Relaxed structures: amorphous SiO2/HfO2 with an oxide layer of 75% Nd and 25% V

Each slab has the added oxide between SiO2 below and HfO2 above. Learned potentials melted, quenched and relaxed it. DFT then relaxed only its middle, for up to 12 steps.

A slab (Hf24Nd6O110Si24V2), relaxed in r2SCAN:
166
Lattice="10.5 0 0 0 10.5 0 0 0 30" pbc="T T F"
O 4.976 3.59 5.456
O 7.311 4.863 5.508
O 5.118 6.359 5.516
O 6.064 8.851 5.568
O 5.819 0.955 5.657
O 8.28 0.032 5.789
O 0.345 1.408 5.835
O 8.697 2.614 5.762
O 3.318 1.573 5.934
Si 5.746 4.946 5.972
Si 4.845 2.131 6.208
Si 5.002 7.804 6.246
O 3.46 8.271 6.171
Si 6.719 10.214 6.193
Si 9.296 1.217 6.338
Si 8.514 4.124 6.32
O 9.864 5.05 6.266
Si 1.825 1.175 6.512
O 1.703 10.051 6.518
O 1.164 7.209 6.723
Si 2.095 8.552 6.998
Si 0.31 5.913 7.297
O 5.679 4.941 7.605
O 5.481 2.404 7.718
O 1.847 2.175 7.8
O 7.958 3.794 7.816
O 5.318 7.782 7.846
O 6.62 9.999 7.83
O 9.252 0.925 7.968
O 1.253 4.799 8.03
Si 6.4 3.652 8.289
O 9.771 6.56 8.323
O 2.117 8.838 8.597
Si 1.799 3.466 8.779
Si 5.643 9.071 8.779
O 8.858 8.914 8.997
O 4.357 10.012 9.097
Si 8.874 0.051 9.297
Si 9.412 7.482 9.559
O 7.474 0.777 9.845
Si 2.876 9.781 9.758
O 0.69 2.957 9.92
O 3.024 3.272 9.856
O 6.324 3.494 9.89
O 6.372 8.429 10.047
O 2.235 0.714 10.227
O 8.382 6.498 10.38
O 9.834 0.176 10.622
O 0.193 7.692 10.557
V 7.089 2.199 10.794
Si 1.964 2.27 10.773
O 3.103 8.952 11.137
O 8.514 2.831 11.243
Si 6.224 8.181 11.627
Si 8.289 6.474 11.995
O 5.463 6.781 11.999
O 5.486 9.488 12.147
O 6.204 1.845 12.224
Si 0.26 7.657 12.178
Si 9.617 10.494 12.243
O 1.702 2.578 12.312
O 7.672 7.938 12.335
O 8.046 0.111 12.544
Si 3.911 9.422 12.508
O 9.795 6.37 12.605
O 7.439 5.287 12.687
O 10.21 9.063 12.717
O 1.622 7.381 12.913
Nd 9.926 3.358 13.029
O 3.41 0.291 13.081
O 10.348 1.067 13.18
Si 5.932 5.81 13.236
Si 7.096 1.097 13.446
O 4.952 4.536 13.386
O 3.863 8.219 13.618
O 8.027 2.278 14.067
Si 2.438 7.806 14.263
Nd 1.817 0.973 14.399
O 6.242 0.274 14.48
O 6.127 6.48 14.68
O 2.988 3.05 14.836
V 4.503 3.813 14.956
O 10.043 3.797 15.244
O 2.064 9.114 15.209
O 2.283 6.605 15.296
O 5.693 2.819 15.538
O 4.312 4.974 16.172
Nd 7.936 2.932 16.3
Nd 1.455 4.118 16.323
Nd 5.792 9.793 16.406
O 1.416 1.796 16.592
Hf 5.721 6.502 16.671
O 4.303 7.925 16.781
O 0.177 8.155 16.842
O 7.239 7.99 16.895
Hf 2.165 7.888 17.041
O 7.19 0.896 17.296
O 6.995 4.936 17.269
O 1.774 5.961 17.678
Hf 9.046 8.158 17.845
Nd 1.013 0.89 18.521
O 2.472 9.434 18.601
O 9.645 9.952 18.6
O 5.104 10.302 18.66
O 5.212 6.157 18.79
O 9.755 6.491 18.845
O 7.832 2.905 18.942
O 0.211 3.46 18.853
O 5.144 2.921 18.969
Hf 6.423 1.272 19.118
Hf 6.397 4.522 19.153
Hf 1.137 5.497 19.483
O 7.949 8.257 19.796
O 2.734 4.433 20.036
O 2.675 1.284 20.059
O 2.215 7.018 20.107
Hf 3.82 9.981 20.105
Hf 9.352 3.155 20.288
O 7.612 0.699 20.512
Hf 3.82 2.847 20.54
O 7.84 4.926 20.457
Hf 4.036 6.415 20.459
Hf 9.07 9.935 20.527
Hf 8.838 6.673 20.607
O 10.215 1.283 20.77
O 5.046 1.16 20.949
O 4.74 8.259 20.884
O 5.138 4.665 20.99
O 10.323 4.877 21.012
O 10.184 8.219 21.069
O 3.86 2.98 22.624
O 9.111 2.976 22.623
O 3.863 6.473 22.619
O 9.11 6.478 22.619
O 3.86 9.989 22.616
O 9.109 9.988 22.615
O 1.136 2.978 22.823
O 6.386 2.974 22.813
O 1.133 6.475 22.816
O 6.384 6.471 22.82
O 1.133 9.979 22.813
O 6.383 9.974 22.816
Hf 0.017 1.228 23.108
Hf 5.267 1.225 23.105
Hf 0.019 4.724 23.111
Hf 5.268 4.721 23.11
Hf 0.021 8.228 23.103
Hf 5.273 8.223 23.106
Hf 2.604 2.976 24.21
Hf 7.851 2.972 24.205
Hf 2.606 6.475 24.202
Hf 7.856 6.472 24.204
Hf 2.604 9.979 24.2
Hf 7.856 9.976 24.202
O 1.452 1.225 24.634
O 3.894 1.228 24.578
O 6.7 1.225 24.631
O 9.143 1.224 24.58
O 1.455 4.729 24.637
O 3.896 4.726 24.582
O 6.703 4.72 24.635
O 9.143 4.727 24.579
O 1.458 8.227 24.625
O 3.897 8.229 24.572
O 6.709 8.223 24.631
O 9.148 8.229 24.572

A slab (Hf24Nd6O110Si24V2), relaxed in r2SCAN:
166
Lattice="10.5 0 0 0 10.5 0 0 0 31" pbc="T T F"
O 4.485 0.013 5.392
O 4.401 7.62 5.455
O 4.502 2.638 5.938
O 2.312 8.982 6.032
Si 3.951 9.093 5.991
O 3.802 5.15 6.134
Si 5.057 1.201 6.389
O 6.688 1.162 6.554
Si 4.222 6.594 6.735
O 2.048 3.235 6.766
Si 3.596 3.694 6.782
O 0.42 6.954 7.169
Si 1.615 8.083 7.241
O 8.996 0.065 7.441
O 10.227 4.294 7.392
O 5.656 6.439 7.478
O 4.698 9.013 7.455
O 8.428 6.353 7.667
O 2.917 7.122 7.65
Si 7.608 0.792 7.87
O 4.47 0.941 7.906
Si 0.862 3.185 7.867
Si 9.959 5.845 7.908
O 0.477 1.61 8.049
O 0.916 9.347 8.042
Si 10.395 0.1 8.303
O 4.059 3.789 8.33
Si 6.963 6.134 8.37
Si 5.059 10.08 8.602
O 8.03 2.126 8.741
O 6.933 4.547 8.66
O 6.671 10.283 8.769
O 1.39 3.783 9.293
Si 7.222 3.246 9.52
O 10.164 5.749 9.517
O 6.937 7.044 9.708
Si 4.333 3.163 9.81
O 9.944 10.436 9.85
O 5.824 2.548 9.878
O 4.273 9.973 10.008
Si 0.769 4.87 10.328
O 3.451 1.971 10.426
O 8.029 3.639 10.85
O 0.622 8.273 10.789
O 4.385 4.404 10.902
O 1.841 5.925 10.891
Si 9.956 9.375 11.06
Si 3.683 0.513 11.175
Si 7.368 7.49 11.2
O 8.418 8.773 11.244
O 2.135 0.193 11.597
O 0.117 4.091 11.575
Si 1.618 7.33 11.705
O 3.182 7.869 11.803
O 5.953 8.136 11.841
O 7.95 6.367 12.144
O 7.439 1.433 12.246
Si 7.614 2.994 12.266
Si 4.832 4.444 12.447
O 10.237 10.157 12.449
O 4.631 0.421 12.462
Si 4.555 7.64 12.584
O 6.313 3.856 12.798
Si 1.139 0.403 12.867
Si 0.007 3.397 13.02
O 4.794 6.019 12.97
O 0.77 1.992 13.089
O 0.901 7.158 13.104
O 8.866 3.264 13.324
Nd 6.676 10.185 13.306
O 3.863 3.527 13.396
Nd 9.407 6.421 13.845
O 4.62 8.373 14.029
O 0.431 4.443 14.159
O 1.756 10.291 14.193
O 7.481 8.12 14.707
O 5.957 1.704 14.868
V 4.605 2.768 14.881
O 8.351 0.145 15.159
O 7.939 5.154 15.273
Nd 5.771 6.604 15.347
Nd 3.338 9.799 15.573
O 3.338 1.951 15.65
Nd 8.148 2.404 15.686
O 4.899 4.167 15.754
O 2.143 6.321 15.897
Nd 1.747 3.948 15.987
O 10.492 2.399 16.241
O 9.811 7.421 16.163
Hf 8.326 9.041 16.27
O 1.63 8.746 16.701
V 1.086 7.187 16.838
O 4.713 8.118 16.758
O 0.11 5.226 17.146
Hf 8.603 5.564 17.069
O 7.184 7.064 17.247
O 6.856 9.846 17.416
O 7.85 3.779 17.617
Si 10.387 1.837 17.76
O 8.84 1.294 17.864
O 0.89 0.631 18.135
O 2.424 4.421 18.281
Hf 5.886 8.247 18.343
O 8.962 8.898 18.516
O 1.397 6.944 18.633
O 0.167 3.026 18.797
O 3.539 1.739 19.101
O 5.583 4.618 19.073
Hf 0.612 4.933 19.234
O 8.972 5.577 19.167
Hf 7.918 0.153 19.265
Hf 3.852 3.779 19.445
O 3.367 9.667 19.358
O 4.504 7.325 19.517
O 6.625 1.828 19.731
Hf 7.495 3.66 19.659
Hf 1.818 0.428 19.855
Hf 9.073 7.504 19.901
O 6.134 9.746 19.864
O 7.08 7.205 19.982
Hf 2.649 7.948 20.144
Hf 4.839 0.732 20.276
O 1.043 9.219 20.625
O 9.03 0.033 20.843
O 9.013 3.192 20.838
O 3.639 5.341 20.815
Hf 5.597 6.096 20.813
O 0.164 6.447 20.767
O 1.371 4.057 20.997
O 4.297 2.792 21.279
O 6.569 4.414 21.357
O 1.082 1.313 21.497
O 3.517 0.328 21.643
O 8.975 8.075 21.855
O 3.242 8.046 22.018
Hf 10.452 2.924 22.121
Hf 2.711 4.625 22.501
Hf 10.132 10.004 22.529
O 6.002 6.909 22.648
O 6.303 0.858 22.843
Hf 5.539 2.928 22.815
Hf 10.284 6.492 22.763
O 1.759 6.228 22.988
Hf 2.662 1.137 23.223
O 9.852 4.562 23.27
Hf 7.524 8.18 23.305
O 9.81 1.394 23.366
O 1.91 3.065 23.396
O 4.544 4.689 23.497
O 1.377 10.192 23.527
O 7.332 3.268 23.561
O 0.29 8.103 23.775
Hf 2.381 8.261 23.779
O 8.466 9.859 23.922
O 4.378 1.879 24.047
O 8.588 6.602 24.011
Hf 8.1 1.518 24.481
Hf 5.185 6.402 24.52
O 3.498 9.993 24.479
Hf 5.418 10.444 24.46
O 5.983 8.473 24.631
Hf 8.224 4.645 24.696
O 3.431 7.133 25.023
O 6.57 5.403 25.495
O 8.823 2.989 25.6
O 6.658 0.826 25.651

A slab (Hf24Nd6O110Si24V2), relaxed in r2SCAN:
166
Lattice="10.5 0 0 0 10.5 0 0 0 30" pbc="T T F"
O 0.985 2.749 5.418
O 1.237 5.369 5.544
O 4.037 5.784 5.615
O 2.121 0.061 5.792
O 10.129 0.573 5.792
O 2.299 7.861 5.769
O 9.185 4.072 6
Si 1.067 1.28 6.127
Si 0.334 4.105 6.115
O 6.572 4.59 6.103
Si 2.515 6.272 6.092
O 8.583 8.67 6.097
O 7.373 2.01 6.179
O 6.233 7.219 6.163
Si 5.492 5.781 6.429
Si 7.741 3.559 6.631
O 6.373 9.893 6.636
Si 1.964 9.177 6.667
Si 9.562 9.841 6.705
Si 7.108 8.425 6.796
Si 7.122 0.737 7.195
O 0.416 9.106 7.217
O 8.574 0.166 7.722
O 1.441 1.63 7.696
O 0.587 4.054 7.715
O 2.531 6.176 7.71
O 5.068 5.57 7.99
O 2.905 9.26 7.993
O 7.752 3.458 8.287
O 3.155 3.699 8.26
Si 1.657 3.068 8.432
O 7.347 8.009 8.355
O 6.284 1.317 8.451
Si 3.575 5.255 8.544
Si 7.089 2.422 9.368
Si 2.921 9.404 9.6
Si 7.285 7.786 9.938
O 1.391 3.035 10.021
O 3.675 0.258 10.144
O 3.656 5.639 10.084
O 8.507 6.798 10.205
O 3.801 8.213 10.172
O 8.06 1.47 10.289
O 6.203 3.375 10.323
O 1.467 9.243 10.275
O 5.992 7.022 10.545
O 7.377 9.289 10.568
O 10.275 4.916 10.823
Si 4.41 6.895 10.79
Si 8.232 0.067 11.098
O 9.76 10.076 11.156
Si 9.471 6.202 11.345
Si 0.814 3.768 11.378
Si 0.415 8.993 11.474
O 10.466 7.455 11.639
Si 4.189 0.489 11.669
O 5.252 1.674 11.931
Si 5.734 3.231 11.876
O 1.954 4.66 12.168
O 5.073 9.709 12.207
O 0.158 2.695 12.344
O 4.45 4.077 12.257
O 4.006 6.612 12.342
O 7.746 0.338 12.643
O 2.9 0.616 12.625
O 8.566 5.791 12.611
Si 3.345 5.104 12.84
O 6.949 3.656 12.854
O 0.994 9.31 12.966
V 6.31 10.088 13.415
Si 7.843 4.785 13.66
Si 2.234 10.082 13.7
O 6.704 8.648 14.105
Nd 10.041 1.966 14.376
O 3.36 5.361 14.401
O 3.303 9.076 14.354
O 6.918 5.762 14.63
O 5.758 0.479 14.728
O 8.837 4.017 14.658
Nd 4.727 7.132 14.823
O 1.55 0.429 14.907
O 9.028 0.077 15.372
O 9.957 6.389 15.419
O 0.663 3.308 15.844
Nd 10.376 8.79 15.872
V 0.148 4.979 16.198
Nd 3.502 0.022 16.399
Hf 7.727 5.776 16.535
Nd 7.165 10.082 16.505
O 5.101 8.682 16.635
O 4.162 2.471 16.681
O 8.289 8.008 16.806
O 7.197 3.815 16.947
O 5.41 5.883 16.866
O 1.922 8.788 16.917
O 1.47 5.412 17.032
Hf 5.213 3.868 17.492
O 9.39 4.771 17.473
Nd 1.849 3.003 17.962
O 7.224 1.218 18.216
O 10.12 9.561 18.247
O 2.605 0.918 18.266
Hf 5.112 7.693 18.387
O 10.13 2.001 18.468
O 7.175 6.527 18.477
Hf 8.341 2.948 18.579
O 3.233 6.823 18.551
O 10.401 7.069 18.697
Hf 1.677 8.222 18.782
O 3.793 4.095 18.89
Hf 8.651 8.215 18.931
O 6.633 9.106 18.9
O 3.848 9.161 19.154
O 6.373 3.761 19.303
O 1.387 4.452 19.768
Hf 10.328 0.481 19.889
Hf 6.912 0.342 20.036
O 8.774 4.37 20.017
Hf 3.155 0.345 20.067
Hf 3.151 5.535 20.061
Hf 10.368 5.629 20.101
Hf 6.983 5.422 20.16
O 1.444 9.635 20.156
O 8.664 9.699 20.306
O 5.135 6.507 20.369
O 5.058 1.139 20.466
O 8.467 1.705 20.479
O 1.542 1.631 20.566
O 1.6 6.875 20.602
O 8.565 6.888 20.586
O 3.311 0.405 22.198
O 6.82 0.408 22.196
O 10.321 0.408 22.192
O 3.309 5.657 22.2
O 6.818 5.662 22.196
O 10.316 5.661 22.202
O 3.314 2.929 22.398
O 6.817 2.933 22.388
O 10.315 2.935 22.39
O 3.324 8.182 22.395
O 6.823 8.185 22.386
O 10.326 8.183 22.395
Hf 1.563 1.815 22.681
Hf 5.066 1.817 22.683
Hf 8.568 1.817 22.677
Hf 1.573 7.066 22.688
Hf 5.073 7.068 22.681
Hf 8.573 7.068 22.682
Hf 3.315 4.4 23.783
Hf 6.818 4.402 23.777
Hf 10.315 4.401 23.783
Hf 3.324 9.651 23.783
Hf 6.826 9.65 23.778
Hf 10.326 9.653 23.779
O 8.577 0.442 24.147
O 5.065 5.692 24.149
O 1.567 0.44 24.153
O 5.069 0.442 24.151
O 1.561 3.249 24.21
O 5.069 3.253 24.208
O 8.565 3.251 24.206
O 1.567 5.69 24.16
O 8.564 5.694 24.155
O 1.577 8.498 24.215
O 5.079 8.501 24.21
O 8.572 8.501 24.208

A slab (Hf24Nd6O110Si24V2), relaxed in r2SCAN:
166
Lattice="10.5 0 0 0 10.5 0 0 0 30" pbc="T T F"
O 3.092 10.142 5.447
O 5.09 1.649 5.465
O 2.459 2.173 5.48
O 7.808 2.2 5.729
O 2.63 7.328 5.754
Si 3.602 1.123 5.95
O 10.441 2.784 6.045
O 6.095 4.151 5.991
O 2.141 4.635 6.138
O 9.418 0.23 6.208
Si 6.279 2.517 6.181
O 0.182 6.115 6.2
Si 3.26 8.761 6.297
Si 1.507 3.139 6.377
Si 9.194 1.832 6.506
Si 1.749 6.162 6.53
O 4.846 8.746 6.521
O 8.343 5.433 6.637
O 9.32 8.074 6.764
O 6.265 6.781 6.937
Si 6.777 5.261 6.981
Si 9.443 6.507 7.136
O 7.219 9.412 7.059
Si 8.832 9.543 7.16
Si 6.088 8.315 7.427
O 3.617 1.126 7.581
O 6.202 2.205 7.78
O 2.619 8.9 7.775
O 1.699 2.822 7.972
O 8.988 1.961 8.131
O 1.749 6.509 8.138
O 6.53 4.688 8.481
Si 3.077 2.262 8.608
O 4.138 3.494 8.708
O 9.324 9.931 8.659
O 9.465 6.393 8.767
Si 2.61 7.685 8.85
Si 5.746 3.326 8.858
O 5.972 8.357 9.06
O 3.969 6.852 9.163
Si 9.196 0.878 9.337
O 2.942 1.674 10.122
O 2.052 8.46 10.106
Si 5.087 7.485 10.189
O 7.87 0.902 10.267
O 10.466 1.072 10.344
Si 9.918 6.414 10.306
O 6.042 2.828 10.355
O 0.65 5.475 10.669
O 6.104 6.361 10.785
O 10.196 7.909 10.947
Si 7.35 2.199 11.046
O 8.548 3.275 11.062
O 8.657 5.915 11.191
Si 1.173 8.364 11.418
Si 3.031 2.303 11.617
O 4.357 7.994 11.568
O 2.984 3.861 11.778
Si 0.381 0.75 11.867
Si 8.555 4.569 12.036
O 1.136 9.824 12.095
O 1.599 1.786 12.382
Si 6.22 6.125 12.373
O 4.222 1.628 12.506
O 1.861 7.329 12.467
O 6.95 1.862 12.563
O 7.041 4.732 12.706
Nd 1.277 4.934 12.694
O 9.8 0.843 13.025
O 4.747 5.867 12.994
O 9.558 4.375 13.261
V 3.562 7.15 13.279
O 6.945 7.282 13.264
Si 5.563 1.64 13.407
O 5.897 0.15 13.945
O 4.062 8.373 14.285
O 2.691 6.009 14.371
O 5.697 2.696 14.625
Nd 8.384 0.221 14.696
Nd 1.559 1.131 14.778
Si 7 7.226 14.903
Nd 7.716 4.056 15.094
O 8.371 6.477 15.337
O 6.875 8.74 15.45
O 3.729 0.983 15.454
O 8.982 2.204 15.456
O 5.858 6.214 15.455
Hf 5.096 9.831 15.584
O 0.034 10.205 15.624
O 1.129 3.206 15.684
O 0.47 6.309 16.242
Hf 1.94 5.039 16.3
Hf 4.838 2.366 16.591
O 3.804 4.103 16.613
O 6.102 0.606 16.755
O 3.513 9.318 16.83
O 6.329 3.687 17.011
O 9.1 4.294 17.015
Hf 10.086 2.627 17.135
Hf 9.239 6.379 17.196
O 3.247 6.5 17.225
Hf 5.253 5.522 17.252
O 9.089 8.312 17.612
Hf 10.287 9.813 17.591
O 8.947 0.875 17.68
O 7.211 5.987 17.846
O 1.069 1.214 17.931
V 3.378 8.071 17.913
O 5.233 7.799 18.078
O 1.499 8.475 18.142
O 1.323 4.523 18.151
O 4.787 2.018 18.62
Nd 7.027 1.256 18.916
O 5.196 5.099 19.255
O 9.958 2.867 19.407
O 9.326 5.668 19.368
Hf 7.323 5.131 19.608
O 3.516 8.352 19.737
O 10.326 9.955 19.691
Hf 0.737 1.334 19.896
Hf 0.513 4.722 19.899
Hf 5.598 8.288 20.036
Hf 1.354 8.555 20.117
Nd 4.381 3.334 20.336
O 6.586 9.942 20.256
O 6.912 3.234 20.388
O 1.868 3.099 20.531
O 1.469 6.539 20.513
O 6.868 6.819 20.568
O 2.07 10.363 20.627
O 0.361 1.414 22.171
O 5.61 1.409 22.183
O 0.356 4.91 22.171
O 5.606 4.904 22.185
O 0.358 8.412 22.173
O 5.607 8.4 22.184
O 2.89 1.409 22.367
O 8.139 1.407 22.376
O 2.886 4.913 22.369
O 8.133 4.904 22.384
O 2.888 8.412 22.369
O 8.136 8.406 22.38
Hf 1.772 3.16 22.65
Hf 7.022 3.154 22.671
Hf 1.771 6.661 22.653
Hf 7.021 6.655 22.671
Hf 1.773 10.161 22.653
Hf 7.025 10.156 22.667
Hf 4.356 1.407 23.764
Hf 9.614 1.408 23.762
Hf 4.355 4.908 23.765
Hf 9.613 4.905 23.763
Hf 4.355 8.408 23.765
Hf 9.612 8.407 23.763
O 0.409 3.16 24.128
O 5.652 3.155 24.143
O 0.408 6.659 24.129
O 5.652 6.653 24.144
O 0.407 10.163 24.128
O 5.651 10.157 24.134
O 3.209 3.16 24.18
O 8.466 3.154 24.196
O 3.209 6.662 24.184
O 8.467 6.659 24.193
O 3.208 10.159 24.187
O 8.465 10.159 24.193

A slab (Hf24Nd6O110Si24V2), relaxed in r2SCAN:
166
Lattice="10.5 0 0 0 10.5 0 0 0 30" pbc="T T F"
O 4.387 8.602 5.411
O 2.157 7.042 5.551
O 7.006 9.18 5.577
O 1.742 9.541 5.63
O 4.971 0.527 5.822
O 9.665 8.575 5.839
Si 2.89 8.423 5.987
Si 5.517 9.542 6.128
O 10.315 5.756 6.231
O 5.868 2.868 6.266
O 2.182 4.626 6.291
O 7.888 6.806 6.335
O 10.125 0.453 6.359
O 8.047 4.34 6.436
Si 8.16 8.385 6.41
Si 0.329 9.527 6.449
Si 1.388 6 6.529
O 3.144 2.26 6.574
Si 4.702 1.822 6.733
O 0.4 2.81 6.75
Si 8.85 5.644 6.9
Si 1.938 3.24 7.054
Si 7.188 3.207 7.158
Si 9.874 1.693 7.331
O 8.286 2.009 7.313
O 3.113 8.473 7.604
O 5.635 9.435 7.741
O 8.072 8.752 8.004
O 0.643 9.047 7.987
O 1.496 6.551 8.06
O 4.987 1.571 8.325
O 8.966 5.626 8.523
Si 1.843 8.073 8.528
O 1.97 3.516 8.639
O 6.578 3.609 8.627
O 10.328 1.296 8.816
Si 6.776 9.222 8.868
Si 5.491 2.638 9.466
O 7.311 0.008 9.689
O 6.062 8.244 9.912
O 4.043 3.038 10.146
Si 9.036 5.674 10.13
O 2.192 8.241 10.058
Si 2.418 3.231 10.153
Si 0.017 1.209 10.389
O 5.422 5.708 10.361
O 8.042 6.861 10.576
O 1.386 2.076 10.746
O 0.031 5.872 10.693
Si 6.457 6.93 10.712
O 6.332 2.103 10.777
O 0.35 10.227 10.888
Si 7.515 0.939 11.006
O 9.039 1.58 11.005
O 8.45 4.401 10.973
O 2.16 4.476 11.141
Si 2.898 8.351 11.517
O 4.117 9.348 11.702
Si 4.651 5.852 11.844
O 3.378 6.824 11.848
Si 0.904 5.173 11.89
O 5.916 6.969 12.288
O 7.167 0.209 12.392
Si 0.323 9.54 12.353
O 10.49 3.858 12.51
Si 8.852 4.122 12.534
O 4.543 4.497 12.617
O 9.535 8.608 12.592
O 1.736 8.8 12.562
O 1.16 6.102 13.123
O 7.943 3.052 13.231
Nd 5.611 9.296 13.33
O 8.809 5.579 13.406
Nd 5.726 2.858 13.521
O 0.074 0.174 13.551
O 4.704 0.857 14.187
O 7.431 7.945 14.31
Hf 8.975 9.448 14.348
Nd 0.93 2.35 14.435
O 6.342 5.193 14.414
V 7.613 6.239 14.521
O 2.081 4.207 15.083
Nd 0.405 6.007 15.179
O 7.577 10.467 15.313
O 4.212 9.066 15.397
O 9.925 3.881 15.459
O 10.154 8.52 15.58
V 4.064 0.232 15.668
O 4.891 3.438 15.734
O 2.401 0.776 15.795
O 8.078 5.907 16.138
O 10.149 1.501 16.156
O 7.734 2.651 16.51
Hf 3.33 4.678 16.513
Si 9.357 2.873 16.608
Hf 6.435 4.369 16.555
O 4.971 5.897 16.761
O 1.942 6.396 16.915
O 5.127 0.488 16.968
Nd 0.675 10.126 17.008
Hf 7.278 0.238 17.281
O 6.896 8.752 17.65
Nd 4.716 7.841 17.983
O 9.764 3.367 18.09
O 2.85 3.788 18.136
O 9.065 10.455 18.208
O 2.589 9.002 18.256
O 6.172 3.954 18.379
O 10.103 8.152 18.585
Hf 1.504 7.178 18.753
Hf 8.005 7.562 18.895
O 6.764 0.911 19.125
O 0.946 0.425 19.304
O 8.5 5.696 19.403
O 3.256 6.424 19.415
O 6.213 6.738 19.396
O 0.79 5.602 19.624
Hf 9.836 4.188 19.879
Hf 9.932 9.767 19.946
O 3.82 1.223 20.007
Hf 2.754 4.489 19.963
Hf 6.501 4.819 20.046
Hf 2.674 10.126 20.001
O 4.623 9.246 20.311
Hf 5.568 0.577 20.491
O 8.179 8.718 20.486
O 1.102 3.344 20.586
O 8.014 3.478 20.604
O 4.63 3.898 20.582
O 1.144 8.664 20.558
O 2.806 4.755 22.182
O 6.308 4.751 22.181
O 9.805 4.754 22.181
O 2.812 10 22.177
O 6.307 10.003 22.18
O 9.813 10.005 22.177
O 2.809 2.226 22.368
O 6.304 2.226 22.372
O 9.806 2.229 22.375
O 2.807 7.475 22.378
O 6.311 7.473 22.369
O 9.803 7.477 22.375
Hf 1.057 3.344 22.661
Hf 4.556 3.346 22.663
Hf 8.055 3.344 22.663
Hf 1.056 8.591 22.66
Hf 4.559 8.591 22.662
Hf 8.056 8.593 22.66
Hf 2.809 0.756 23.759
Hf 6.305 0.758 23.763
Hf 9.808 0.756 23.761
Hf 2.804 6.005 23.768
Hf 6.307 6.007 23.765
Hf 9.802 6.006 23.766
O 1.054 4.71 24.137
O 4.553 4.713 24.138
O 8.054 4.713 24.136
O 1.061 9.96 24.132
O 4.56 9.963 24.134
O 8.06 9.966 24.128
O 1.06 1.902 24.184
O 4.554 1.907 24.191
O 8.054 1.906 24.19
O 1.05 7.152 24.19
O 4.559 7.155 24.189
O 8.052 7.158 24.196
